Relaxed point defects in ScSeS (P-1)

Each is one defect in a periodic cell, named by the atoms that it adds and removes. Nearby atoms may have rearranged, and its site needn't be the most stable one. Unless it was free, the lattice is the bulk crystal's, which may come from another functional.

Sc in place of one Se atom (S16Sc17Se15, charge -1), loosely relaxed in r2SCAN:
48
Lattice="-2.1696 7.4585 6.405 -1.1049 8.0243 -6.4182 -9.3009 -2.3014 -6.4316" pbc="T T T"
Se -11.061 7.96 -9.86
Se -7.807 5.617 -9.644
Sc -9.991 6.519 -7.82
Sc -6.004 6.736 -7.714
S -9.568 9.473 -7.112
S -10.003 4.106 -6.972
S -6.047 4.227 -6.854
S -5.764 9.344 -6.843
S -8.026 6.868 -6.118
S -11.673 11.925 -5.978
S -8.171 1.693 -5.886
S -4.116 6.733 -5.942
Sc -8.094 4.475 -5.383
Sc -11.419 9.374 -5.371
Sc -7.674 9.468 -5.26
Sc -8.105 -1.042 -5.218
Sc -3.995 4.123 -5.225
Sc -3.778 9.285 -5.197
Se -10.075 5.515 -3.363
Se -9.83 10.595 -3.398
Se -5.99 0.308 -3.343
Sc -8.065 1.729 -3.287
Se -5.835 10.298 -3.279
Se -10.417 2.982 -3.156
Se -2.754 2.628 -3.061
Se -6.621 4.025 -3.146
Se -10.41 8.03 -3.126
Se -6.662 7.981 -3.099
Se -6.18 13.043 -3.068
Se -2.818 5.293 -3.017
Se -2.742 7.734 -3.013
Sc -0.954 3.805 -1.277
Sc -8.43 9.175 -1.295
Sc -4.543 3.895 -1.168
Sc -8.633 4.211 -1.181
Sc -4.553 8.986 -1.164
Sc -4.383 14.195 -1.191
S -0.793 1.279 -0.45
S -8.387 6.599 -0.451
S -4.58 6.474 -0.363
S -4.235 11.629 -0.416
S -6.612 3.953 0.436
S -6.482 9.107 0.419
S -2.489 9.109 0.368
S -2.698 3.895 0.549
Sc -2.556 6.599 1.24
Sc -6.46 6.452 1.302
Se -4.564 7.533 3.152

Sc in place of one Se atom (S16Sc17Se15, charge +2, atomic moments summing to 0.7 μB), loosely relaxed in r2SCAN:
48
Lattice="-2.1696 7.4585 6.405 -1.1049 8.0243 -6.4182 -9.3009 -2.3014 -6.4316" pbc="T T T"
Se -8.013 5.843 -9.541
Sc -10.024 6.648 -7.654
Sc -6.038 6.724 -7.527
S -9.604 9.402 -7.098
S -9.933 4.133 -6.982
S -5.798 9.328 -6.882
S -6.066 4.21 -6.825
S -8.052 6.858 -5.97
S -11.663 11.92 -6.011
S -4.08 6.735 -5.897
S -8.192 1.638 -5.79
Sc -8.269 -1.083 -5.282
Sc -3.94 4.156 -5.342
Sc -8.101 4.435 -5.295
Sc -11.578 9.387 -5.337
Sc -7.723 9.425 -5.257
Sc -3.833 9.299 -5.226
Se -2.078 5.155 -3.419
Se -9.976 5.438 -3.391
Se -5.742 10.22 -3.368
Se -9.667 10.44 -3.447
Se -5.937 0.072 -3.348
Se -2.009 10.399 -3.329
Sc -8.048 1.622 -3.216
Se -10.45 2.983 -3.157
Se -6.621 3.863 -3.082
Se -2.519 7.907 -3.13
Se -6.669 8.031 -3.055
Se -6.339 13.242 -3.053
Se -2.939 2.927 -2.982
Se -10.475 8.158 -3.039
Sc -8.628 4.183 -1.201
Sc -4.496 8.995 -1.247
Sc -8.427 9.142 -1.176
Sc -4.357 14.191 -1.194
Sc -0.95 3.849 -1.133
Sc -4.711 3.842 -1.003
S -4.498 6.432 -0.602
S -4.246 11.628 -0.571
S -0.861 1.3 -0.504
S -8.449 6.588 -0.442
S -6.405 9.101 0.415
S -2.578 9.108 0.444
S -6.705 3.961 0.518
S -2.772 3.917 0.597
Sc -6.365 6.511 1.088
Sc -2.53 6.543 1.127
Se -4.396 7.436 3.002

Sc in place of one S atom (S15Sc17Se16, charge +3), loosely relaxed in r2SCAN:
48
Lattice="-2.1696 7.4585 6.405 -1.1049 8.0243 -6.4182 -9.3009 -2.3014 -6.4316" pbc="T T T"
Se -10.671 7.877 -9.603
Se -8.013 5.523 -9.336
Sc -6.015 6.653 -7.63
Sc -9.814 6.789 -7.427
S -5.91 9.358 -7.001
S -6.1 4.08 -6.89
S -9.71 9.33 -6.899
S -9.744 3.657 -6.61
S -11.651 11.864 -6.1
S -4.147 6.788 -5.924
S -7.904 6.864 -5.868
Sc -4.143 4.183 -5.312
Sc -11.638 9.328 -5.298
Sc -7.754 9.435 -5.278
Sc -7.961 -1.367 -5.176
Sc -4.148 9.333 -5.21
Sc -7.799 4.507 -5.109
Sc -9.812 1.68 -4.963
Se -7.667 2.31 -3.659
Se -2.238 5.204 -3.465
Se -6.122 -0.253 -3.388
Se -9.726 10.291 -3.364
Se -10.013 5.228 -3.313
Se -5.964 10.394 -3.281
Se -6.075 5.12 -3.2
Se -6.26 7.831 -3.194
Se -2.672 8.157 -3.185
Se -3.027 2.886 -3.097
Se -6.31 13.202 -3.104
Se -10.503 8 -3.039
Sc -1.091 3.833 -1.562
Sc -8.052 9.021 -1.516
Sc -8.543 3.86 -1.42
Sc -4.521 9.017 -1.237
Sc -4.793 3.935 -1.112
Sc -4.478 14.057 -1.128
S -4.472 6.47 -0.526
S -8.45 6.602 -0.529
S -4.332 11.581 -0.515
S -0.663 1.8 -0.073
S -6.762 3.952 0.424
S -2.537 9.035 0.442
S -6.444 9.065 0.425
S -2.911 3.899 0.594
Sc -6.42 6.521 1.084
Sc -2.709 6.595 1.252
Se -4.516 7.55 3.174
Se -1.611 5.311 3.43

Sc in place of one S atom (S15Sc17Se16, charge +5), loosely relaxed in r2SCAN:
48
Lattice="-2.1696 7.4585 6.405 -1.1049 8.0243 -6.4182 -9.3009 -2.3014 -6.4316" pbc="T T T"
Sc -9.768 6.547 -11.567
Se -8.238 5.631 -9.516
Sc -9.945 7.094 -7.842
Sc -5.994 6.761 -7.459
S -9.808 9.458 -7.029
S -5.995 4.241 -6.947
S -5.889 9.407 -6.946
S -8.518 2.333 -6.342
S -8.122 6.871 -6.043
S -11.865 11.729 -5.985
S -4.114 6.814 -5.849
Sc -11.74 9.182 -5.361
Sc -7.834 9.439 -5.366
Sc -4.022 4.293 -5.32
Sc -7.853 4.57 -5.252
Sc -3.998 9.462 -5.29
Sc -6.693 1.36 -5.039
Se -9.798 10.34 -3.578
Se -9.928 5.222 -3.495
Se -1.959 10.52 -3.504
Se -2.009 5.123 -3.37
Se -5.962 5.19 -3.432
Se -5.905 10.337 -3.344
Se -10.445 8.028 -3.175
Se -6.614 8.029 -3.187
Se -2.627 8.187 -3.218
Se -3.026 2.957 -3.097
Se -6.453 13.223 -3.092
Se -6.283 -0.15 -3
Se -6.941 3.035 -3.009
Sc -8.45 9.274 -1.616
Sc -1.01 3.566 -1.335
Sc -4.576 9.012 -1.259
Sc -8.86 3.955 -1.177
Sc -4.494 14.124 -1.23
Sc -4.788 3.943 -1.114
S -0.995 1.204 -0.575
S -4.361 11.528 -0.593
S -4.663 6.503 -0.516
S -8.841 6.773 -0.15
S -2.477 8.914 0.265
S -6.847 4.001 0.394
S -2.773 4.035 0.403
S -6.626 9.099 0.436
Sc -6.535 6.413 1.144
Sc -2.833 6.537 1.266
Se -4.639 7.496 3.024
Se -1.462 5.3 3.328

Sc in place of one S atom (S15Sc17Se16, charge +4, atomic moments summing to 0.7 μB), loosely relaxed in r2SCAN:
48
Lattice="-2.1696 7.4585 6.405 -1.1049 8.0243 -6.4182 -9.3009 -2.3014 -6.4316" pbc="T T T"
Sc -9.722 6.52 -11.516
Se -8.198 5.538 -9.473
Se -7.573 7.922 -9.389
Sc -9.934 7.065 -7.833
Sc -6.014 6.744 -7.559
S -5.979 4.247 -6.951
S -9.809 9.423 -6.998
S -5.889 9.406 -6.957
S -8.509 2.374 -6.379
S -8.088 6.861 -6.044
S -11.84 11.728 -6.019
S -4.134 6.836 -5.914
Sc -7.798 9.422 -5.35
Sc -4.051 4.337 -5.301
Sc -11.742 9.179 -5.35
Sc -4.016 9.475 -5.27
Sc -7.807 4.567 -5.203
Sc -6.729 1.348 -5.058
Se -9.789 10.319 -3.578
Se -9.925 5.208 -3.478
Se -1.984 10.517 -3.49
Se -1.986 5.162 -3.353
Se -6 5.337 -3.384
Se -5.974 10.439 -3.344
Se -10.433 7.997 -3.161
Se -6.494 7.97 -3.178
Se -2.618 8.16 -3.229
Se -6.367 13.186 -3.165
Se -3.005 2.976 -3.119
Se -6.878 2.945 -3.031
Sc -8.393 9.253 -1.643
Sc -1.012 3.571 -1.315
Sc -4.612 9.028 -1.278
Sc -8.822 3.898 -1.222
Sc -4.837 3.947 -1.16
Sc -4.493 14.149 -1.249
S -4.381 11.54 -0.567
S -0.974 1.215 -0.524
S -4.676 6.509 -0.492
S -8.832 6.756 -0.156
S -2.496 8.907 0.262
S -6.854 3.993 0.391
S -2.801 4.04 0.379
S -6.634 9.109 0.441
Sc -6.538 6.417 1.157
Sc -2.892 6.539 1.321
Se -4.686 7.583 3.042
Se -1.463 5.272 3.312

Sc in place of one S atom (S15Sc17Se16, charge +2, atomic moments summing to 0.7 μB), loosely relaxed in r2SCAN:
48
Lattice="-2.1696 7.4585 6.405 -1.1049 8.0243 -6.4182 -9.3009 -2.3014 -6.4316" pbc="T T T"
Se -7.876 5.443 -9.365
Sc -9.806 6.959 -7.87
Sc -6.06 6.684 -7.626
S -9.732 9.397 -6.989
S -6.051 4.096 -6.853
S -5.823 9.335 -6.948
S -9.664 3.497 -6.546
S -11.665 11.778 -6.155
S -8.025 6.895 -6.002
S -4.154 6.798 -5.905
Sc -7.744 9.455 -5.354
Sc -11.625 9.262 -5.309
Sc -7.932 -1.55 -5.18
Sc -4.128 4.206 -5.176
Sc -7.795 4.572 -5.154
Sc -4.076 9.29 -5.017
Sc -9.753 1.573 -4.808
Se -7.581 2.447 -3.631
Se -2.125 5.286 -3.427
Se -9.703 10.23 -3.401
Se -6.645 -0.108 -3.266
Se -9.971 5.315 -3.349
Se -6.136 10.427 -3.258
Se -6.002 5.196 -3.23
Se -6.111 7.8 -3.225
Se -2.202 7.891 -3.237
Se -3.005 2.774 -3.072
Se -6.361 13.195 -3.095
Se -10.525 7.973 -3.039
Se -2.604 10.445 -2.905
Sc -7.948 9.06 -1.558
Sc -1.14 3.778 -1.492
Sc -8.541 3.885 -1.441
Sc -4.394 9.023 -1.3
Sc -4.728 3.907 -1.131
Sc -4.535 13.978 -1.123
S -4.46 6.472 -0.515
S -8.427 6.605 -0.483
S -4.4 11.573 -0.422
S -0.585 1.799 0.09
S -2.385 9.012 0.314
S -6.726 3.963 0.377
S -6.364 9.062 0.393
S -2.889 3.89 0.581
Sc -6.376 6.557 1.094
Sc -2.59 6.586 1.158
Se -4.547 7.574 3.154
Se -1.602 5.372 3.411

Se in place of one Sc atom (S16Sc15Se17, charge +1), loosely relaxed in r2SCAN:
48
Lattice="-2.1696 7.4585 6.405 -1.1049 8.0243 -6.4182 -9.3009 -2.3014 -6.4316" pbc="T T T"
Se -8.059 5.746 -9.329
Sc -9.964 6.696 -7.579
Sc -6.15 6.707 -7.57
S -9.87 4.081 -6.873
S -9.733 9.266 -6.936
S -5.858 9.298 -6.888
S -6.115 4.118 -6.838
S -8.292 1.528 -6.012
S -11.731 11.862 -5.96
S -4.122 6.748 -5.94
S -8.048 6.788 -5.851
Se -8.277 -0.73 -5.576
Sc -4.121 4.168 -5.263
Sc -11.675 9.323 -5.303
Sc -3.917 9.32 -5.217
Sc -7.787 9.357 -5.248
Sc -7.983 4.35 -5.144
Se -6.171 -0.072 -3.371
Se -2.106 5.139 -3.38
Se -9.674 10.309 -3.372
Se -1.899 10.281 -3.4
Se -9.936 5.12 -3.325
Se -5.972 5.137 -3.312
Se -5.796 10.278 -3.327
Se -10.682 2.831 -3.108
Se -6.817 2.891 -3.085
Se -6.599 8.021 -3.06
Se -10.517 8.07 -3.117
Se -6.417 13.208 -3.058
Se -2.93 2.899 -3.032
Se -2.71 8.058 -3.041
Sc -0.966 3.899 -1.251
Sc -8.733 3.761 -1.177
Sc -8.41 9.079 -1.25
Sc -4.347 14.04 -1.155
Sc -4.816 3.834 -1.112
Sc -4.578 8.972 -1.117
S -0.758 1.275 -0.574
S -4.558 6.41 -0.459
S -8.557 6.477 -0.549
S -4.36 11.544 -0.5
S -2.813 3.85 0.481
S -6.778 3.914 0.48
S -6.53 9.024 0.494
S -2.604 9.009 0.494
Sc -2.562 6.443 1.156
Sc -6.491 6.459 1.186
Se -4.41 7.391 3.107

Se in place of one Sc atom (S16Sc15Se17, charge -1), relaxed in r2SCAN:
48
Lattice="-2.1696 7.4585 6.405 -1.1049 8.0243 -6.4182 -9.3009 -2.3014 -6.4316" pbc="T T T"
Se -10.041 6.404 -11.763
Se -8.224 5.815 -9.417
Sc -6.14 6.729 -7.554
Sc -10.014 6.812 -7.551
S -9.961 4.227 -6.942
S -6.03 4.159 -6.915
S -5.789 9.306 -6.87
S -9.789 9.373 -6.862
S -11.65 11.831 -6.166
S -8.248 1.657 -5.929
S -8.042 6.795 -5.889
S -4.114 6.753 -5.899
Sc -7.977 4.136 -5.314
Sc -7.75 9.354 -5.255
Sc -4.127 4.187 -5.222
Sc -11.7 9.248 -5.19
Sc -3.736 9.288 -5.235
Se -9.834 5.09 -3.429
Se -9.686 10.308 -3.355
Se -5.727 10.287 -3.415
Se -6.097 -0.107 -3.324
Se -5.963 5.123 -3.328
Se -2.069 5.189 -3.343
Se -2.093 10.38 -3.184
Se -6.726 2.836 -3.111
Se -10.696 2.855 -3.103
Se -2.843 2.924 -3.065
Se -10.478 8.057 -3.052
Se -6.398 13.19 -3.053
Se -6.642 8.118 -2.995
Se -2.855 8.127 -2.856
Sc -8.49 3.974 -1.297
Sc -4.483 14.065 -1.262
Sc -0.783 4.017 -1.164
Sc -4.731 3.84 -1.147
Sc -8.511 8.976 -1.1
Sc -4.643 9.059 -1.078
S -0.885 1.215 -0.723
S -8.284 6.448 -0.676
S -4.526 6.429 -0.472
S -4.367 11.588 -0.442
S -2.732 3.871 0.448
S -6.672 3.876 0.475
S -6.554 9.056 0.562
S -2.646 9.051 0.561
Sc -2.561 6.438 1.15
Sc -6.553 6.463 1.056
Se -4.449 7.386 3.014

Se in place of one Sc atom (S16Sc15Se17, charge -3), loosely relaxed in r2SCAN:
48
Lattice="-2.1696 7.4585 6.405 -1.1049 8.0243 -6.4182 -9.3009 -2.3014 -6.4316" pbc="T T T"
Se -10.049 6.491 -11.84
Se -8.165 5.815 -9.414
Sc -6.11 6.718 -7.574
Sc -10.094 6.815 -7.612
S -9.983 4.231 -6.895
S -6.031 4.162 -6.84
S -5.79 9.299 -6.801
S -9.869 9.392 -6.777
S -11.687 11.882 -6.151
S -8.233 1.672 -6.014
S -8.05 6.819 -5.969
S -4.081 6.748 -5.934
Sc -8.003 4.156 -5.27
Sc -3.696 9.291 -5.179
Sc -7.785 9.355 -5.206
Sc -4.104 4.165 -5.136
Sc -11.783 9.247 -5.079
Se -9.895 5.251 -3.413
Se -5.893 10.356 -3.36
Se -6.088 -0.06 -3.306
Se -6.065 5.163 -3.289
Se -9.834 10.437 -3.283
Se -2.29 5.343 -3.248
Se -2.655 2.718 -3.128
Se -10.588 2.765 -3.075
Se -6.67 2.758 -3.127
Se -10.318 7.993 -3.128
Se -6.556 7.986 -3.058
Se -2.303 10.493 -3.056
Se -6.317 13.039 -3.11
Se -2.741 7.919 -2.906
Sc -8.518 3.979 -1.351
Sc -0.775 4.031 -1.282
Sc -4.485 14.058 -1.34
Sc -4.653 3.826 -1.206
Sc -8.461 8.963 -1.167
Sc -4.554 9.048 -1.201
S -0.926 1.24 -0.756
S -8.268 6.439 -0.612
S -4.497 6.405 -0.425
S -4.388 11.598 -0.39
S -6.643 3.862 0.398
S -2.677 3.862 0.423
S -6.482 9.049 0.474
S -2.647 9.05 0.541
Sc -6.493 6.449 1.095
Sc -2.549 6.443 1.243
Se -4.562 7.482 3.053

Se in place of one S atom (S15Sc16Se17, charge -2), relaxed in r2SCAN:
48
Lattice="-2.1696 7.4585 6.405 -1.1049 8.0243 -6.4182 -9.3009 -2.3014 -6.4316" pbc="T T T"
Se -8.003 5.631 -9.521
Sc -10.002 6.702 -7.656
Sc -6.092 6.708 -7.651
S -9.964 4.151 -6.886
S -6.063 4.151 -6.877
S -9.751 9.301 -6.887
S -5.86 9.303 -6.873
S -8.016 6.775 -5.997
S -4.129 6.756 -5.976
S -11.708 11.897 -6.003
Se -8.234 1.599 -5.933
Sc -8.199 -1.044 -5.191
Sc -4.089 4.188 -5.219
Sc -7.971 4.254 -5.201
Sc -11.669 9.337 -5.241
Sc -3.89 9.347 -5.208
Sc -7.772 9.355 -5.22
Se -9.77 10.402 -3.359
Se -6.289 0.076 -3.324
Se -9.983 5.253 -3.337
Se -6.084 5.26 -3.335
Se -2.195 5.252 -3.336
Se -5.9 10.425 -3.322
Se -2.001 10.408 -3.316
Se -10.604 2.788 -3.11
Se -6.688 2.784 -3.097
Se -2.808 2.773 -3.108
Se -10.39 7.942 -3.131
Se -6.47 7.927 -3.125
Se -2.593 7.935 -3.109
Se -6.285 13.102 -3.114
Sc -0.949 3.843 -1.251
Sc -8.43 9.009 -1.29
Sc -8.68 3.846 -1.239
Sc -4.805 3.846 -1.225
Sc -4.578 9.009 -1.245
Sc -4.391 14.171 -1.235
S -8.45 6.431 -0.463
S -4.554 6.438 -0.46
S -4.349 11.598 -0.467
S -0.877 1.266 -0.445
S -6.71 3.893 0.434
S -2.827 3.893 0.436
S -6.495 9.052 0.411
S -2.614 9.055 0.428
Sc -6.472 6.485 1.194
Sc -2.572 6.49 1.199
Se -4.573 7.554 3.076

S in place of one Sc atom (S17Sc15Se16, charge +1), loosely relaxed in r2SCAN:
48
Lattice="-2.1696 7.4585 6.405 -1.1049 8.0243 -6.4182 -9.3009 -2.3014 -6.4316" pbc="T T T"
Se -8.057 5.782 -9.365
Sc -9.964 6.709 -7.613
Sc -6.134 6.734 -7.596
S -9.818 4.062 -6.86
S -9.713 9.259 -6.942
S -5.824 9.32 -6.876
S -6.122 4.13 -6.834
S -8.294 1.436 -6.018
S -4.097 6.765 -5.957
S -11.717 11.836 -5.973
S -8.037 6.834 -5.866
S -8.253 -0.671 -5.814
Sc -4.134 4.172 -5.258
Sc -11.675 9.323 -5.326
Sc -7.763 9.393 -5.254
Sc -3.869 9.329 -5.198
Sc -7.961 4.457 -5.135
Se -6.136 -0.049 -3.351
Se -2.098 5.15 -3.396
Se -9.66 10.338 -3.381
Se -1.939 10.295 -3.364
Se -9.955 5.104 -3.326
Se -5.969 5.163 -3.299
Se -5.786 10.281 -3.332
Se -10.664 2.776 -3.119
Se -6.803 2.905 -3.124
Se -6.604 8.032 -3.064
Se -10.498 8.091 -3.139
Se -6.4 13.201 -3.066
Se -2.922 2.907 -3.045
Se -2.706 8.046 -3.029
Sc -0.948 3.915 -1.29
Sc -8.406 9.115 -1.268
Sc -8.751 3.707 -1.199
Sc -4.318 14.007 -1.156
Sc -4.802 3.843 -1.116
Sc -4.554 8.965 -1.125
S -0.671 1.282 -0.612
S -8.657 6.489 -0.549
S -4.379 11.528 -0.489
S -4.56 6.406 -0.436
S -6.789 3.948 0.448
S -2.782 3.844 0.459
S -6.532 9.014 0.477
S -2.583 8.998 0.485
Sc -2.536 6.424 1.148
Sc -6.488 6.466 1.229
Se -4.378 7.379 3.11

S in place of one Sc atom (S17Sc15Se16, charge +3), loosely relaxed in r2SCAN:
48
Lattice="-2.1696 7.4585 6.405 -1.1049 8.0243 -6.4182 -9.3009 -2.3014 -6.4316" pbc="T T T"
Se -8.033 5.728 -9.261
Sc -9.992 6.7 -7.56
Sc -6.104 6.729 -7.565
S -9.715 9.254 -6.964
S -9.811 4.055 -6.868
S -6.101 4.122 -6.854
S -5.827 9.312 -6.941
S -8.302 1.421 -5.995
S -8.022 6.832 -5.858
S -4.094 6.771 -5.911
S -11.722 11.854 -5.95
S -8.228 -0.692 -5.836
Sc -4.113 4.171 -5.268
Sc -11.653 9.327 -5.339
Sc -3.867 9.337 -5.262
Sc -7.733 9.393 -5.295
Sc -7.935 4.441 -5.157
Se -1.897 10.283 -3.467
Se -6.216 -0.127 -3.408
Se -9.964 5.092 -3.369
Se -2.094 5.176 -3.431
Se -9.677 10.33 -3.441
Se -5.786 10.29 -3.402
Se -5.985 5.165 -3.322
Se -10.68 2.779 -3.063
Se -6.793 2.903 -3.093
Se -10.467 8.085 -3.084
Se -2.899 2.943 -3.024
Se -6.577 8.049 -3.024
Se -2.677 8.097 -2.965
Se -6.375 13.205 -3.034
Sc -0.966 3.916 -1.262
Sc -8.438 9.117 -1.25
Sc -8.752 3.722 -1.18
Sc -4.838 3.857 -1.111
Sc -4.63 8.972 -1.077
Sc -4.341 14.029 -1.136
S -0.668 1.277 -0.638
S -8.655 6.478 -0.573
S -4.55 6.414 -0.461
S -4.367 11.526 -0.508
S -6.793 3.95 0.476
S -2.804 3.851 0.462
S -6.571 9.013 0.529
S -2.602 9.003 0.509
Sc -2.531 6.428 1.139
Sc -6.45 6.461 1.217
Se -4.414 7.4 3.071

S in place of one Sc atom (S17Sc15Se16, charge -1), loosely relaxed in r2SCAN:
48
Lattice="-2.1696 7.4585 6.405 -1.1049 8.0243 -6.4182 -9.3009 -2.3014 -6.4316" pbc="T T T"
S -10.086 6.309 -11.892
Se -8.179 5.805 -9.401
Sc -6.167 6.719 -7.577
Sc -9.995 6.822 -7.576
S -9.95 4.232 -6.953
S -6.021 4.151 -6.911
S -5.785 9.298 -6.874
S -9.819 9.402 -6.844
S -11.651 11.877 -6.154
S -8.238 1.644 -5.925
S -4.121 6.739 -5.914
S -8.049 6.802 -5.888
Sc -7.971 4.123 -5.319
Sc -7.753 9.357 -5.262
Sc -4.119 4.171 -5.221
Sc -11.722 9.224 -5.174
Sc -3.736 9.269 -5.238
Se -9.828 5.073 -3.437
Se -5.714 10.281 -3.421
Se -6.1 -0.102 -3.349
Se -5.956 5.116 -3.327
Se -2.073 5.187 -3.34
Se -9.697 10.307 -3.342
Se -2.071 10.359 -3.207
Se -6.717 2.829 -3.115
Se -2.809 2.902 -3.072
Se -6.389 13.19 -3.065
Se -10.471 8.044 -3.049
Se -6.641 8.116 -3.01
Se -2.822 8.102 -2.897
Sc -8.471 3.987 -1.301
Sc -4.488 14.038 -1.271
Sc -4.707 3.83 -1.159
Sc -0.751 4.042 -1.168
Sc -8.502 8.976 -1.102
Sc -4.603 9.049 -1.108
S -0.84 1.159 -0.695
S -8.294 6.446 -0.668
S -4.514 6.421 -0.481
S -4.36 11.578 -0.444
S -2.705 3.854 0.43
S -6.65 3.875 0.465
S -6.524 9.049 0.538
S -2.624 9.04 0.544
Sc -6.547 6.462 1.046
Sc -2.551 6.425 1.144
Se -4.431 7.385 3.009
Se -1.394 5.141 3.328

S in place of one Sc atom (S17Sc15Se16, charge -3), loosely relaxed in r2SCAN:
48
Lattice="-2.1696 7.4585 6.405 -1.1049 8.0243 -6.4182 -9.3009 -2.3014 -6.4316" pbc="T T T"
S -9.987 6.33 -11.905
Se -8.114 5.763 -9.405
Sc -6.131 6.694 -7.582
Sc -10.068 6.795 -7.632
S -6.019 4.148 -6.855
S -9.984 4.203 -6.895
S -5.844 9.299 -6.824
S -9.859 9.39 -6.802
S -11.615 11.913 -6.197
S -8.191 1.652 -6.03
S -8.061 6.794 -5.963
S -4.11 6.732 -5.93
Sc -7.981 4.133 -5.286
Sc -7.804 9.348 -5.185
Sc -4.109 4.156 -5.138
Sc -11.758 9.232 -5.104
Sc -3.94 9.288 -5.087
Se -9.907 5.216 -3.416
Se -6.102 -0.081 -3.326
Se -6.087 5.185 -3.299
Se -2.242 5.316 -3.267
Se -9.807 10.415 -3.305
Se -5.959 10.461 -3.337
Se -6.412 7.953 -3.156
Se -6.626 2.718 -3.15
Se -2.623 2.714 -3.109
Se -10.617 2.769 -3.08
Se -10.307 7.956 -3.128
Se -2.31 10.454 -3.098
Se -6.305 13.069 -3.121
Se -2.694 7.916 -2.939
Sc -8.441 4.002 -1.399
Sc -4.507 9.071 -1.253
Sc -4.489 14.078 -1.318
Sc -4.672 3.839 -1.218
Sc -0.772 4 -1.239
Sc -8.429 8.954 -1.206
S -8.237 6.454 -0.647
S -0.936 1.178 -0.542
S -4.485 6.413 -0.452
S -4.379 11.613 -0.389
S -6.636 3.874 0.399
S -2.704 3.85 0.418
S -6.445 9.054 0.434
S -2.626 9.049 0.515
Sc -6.481 6.471 1.07
Sc -2.567 6.434 1.235
Se -4.531 7.537 3.061

S in place of one Sc atom (S17Sc15Se16, charge -5), loosely relaxed in r2SCAN:
48
Lattice="-2.1696 7.4585 6.405 -1.1049 8.0243 -6.4182 -9.3009 -2.3014 -6.4316" pbc="T T T"
Se -8.047 5.859 -9.429
Sc -10.084 6.726 -7.654
Sc -6.088 6.737 -7.599
S -9.96 4.192 -6.928
S -5.961 4.183 -6.885
S -9.683 9.289 -6.921
S -5.77 9.31 -6.804
S -8.133 1.81 -6.141
S -8.015 6.781 -5.971
S -11.714 11.778 -6.038
S -4.071 6.75 -5.921
S -9.433 -0.865 -5.384
Sc -7.947 4.212 -5.323
Sc -11.607 9.376 -5.281
Sc -4.098 4.147 -5.153
Sc -7.738 9.342 -5.224
Sc -3.618 9.341 -5.145
Se -9.855 5.237 -3.442
Se -9.711 10.448 -3.389
Se -6.048 0.013 -3.341
Se -5.968 5.171 -3.338
Se -5.931 10.378 -3.342
Se -2.231 5.211 -3.228
Se -10.289 8.029 -3.196
Se -2.821 2.701 -3.095
Se -6.721 2.865 -3.133
Se -6.484 7.985 -3.107
Se -6.343 13.089 -3.092
Se -10.629 2.701 -3.038
Se -2.637 7.799 -2.919
Se -2.52 10.451 -2.8
Sc -0.816 3.893 -1.268
Sc -8.393 8.981 -1.251
Sc -4.44 9.033 -1.258
Sc -4.684 3.827 -1.195
Sc -8.755 3.902 -1.229
Sc -4.374 14.036 -1.222
S -0.863 1.211 -0.842
S -8.359 6.433 -0.612
S -4.499 6.393 -0.407
S -4.393 11.569 -0.357
S -6.69 3.865 0.376
S -2.699 3.875 0.442
S -6.447 9.028 0.412
S -2.605 9.045 0.544
Sc -6.558 6.447 1.053
Sc -2.488 6.448 1.233
Se -4.489 7.405 3.046

S in place of one Sc atom (S17Sc15Se16, charge +2, atomic moments summing to 0.7 μB), loosely relaxed in r2SCAN:
48
Lattice="-2.1696 7.4585 6.405 -1.1049 8.0243 -6.4182 -9.3009 -2.3014 -6.4316" pbc="T T T"
Se -8.045 5.745 -9.308
Sc -9.973 6.704 -7.585
Sc -6.119 6.73 -7.585
S -9.713 9.255 -6.955
S -9.815 4.057 -6.861
S -5.825 9.315 -6.912
S -6.11 4.126 -6.843
S -8.3 1.433 -6.006
S -11.721 11.843 -5.962
S -8.026 6.833 -5.861
S -4.096 6.768 -5.933
S -8.235 -0.677 -5.825
Sc -4.121 4.171 -5.264
Sc -11.66 9.322 -5.332
Sc -7.742 9.392 -5.277
Sc -3.873 9.335 -5.231
Sc -7.946 4.45 -5.146
Se -6.181 -0.095 -3.382
Se -2.088 5.163 -3.416
Se -9.664 10.327 -3.416
Se -5.787 10.289 -3.363
Se -1.916 10.292 -3.418
Se -9.958 5.102 -3.345
Se -5.975 5.16 -3.311
Se -10.679 2.784 -3.09
Se -6.806 2.902 -3.111
Se -10.478 8.08 -3.107
Se -6.388 13.202 -3.052
Se -2.91 2.928 -3.035
Se -6.585 8.039 -3.044
Se -2.691 8.079 -2.996
Sc -0.96 3.914 -1.274
Sc -8.423 9.117 -1.263
Sc -8.752 3.714 -1.188
Sc -4.822 3.849 -1.114
Sc -4.603 8.969 -1.095
Sc -4.332 14.018 -1.146
S -0.671 1.281 -0.62
S -8.656 6.485 -0.561
S -4.553 6.41 -0.45
S -4.37 11.526 -0.5
S -2.795 3.85 0.46
S -6.792 3.95 0.462
S -6.557 9.013 0.507
S -2.592 9.001 0.492
Sc -2.535 6.431 1.146
Sc -6.465 6.464 1.222
Se -4.404 7.394 3.091
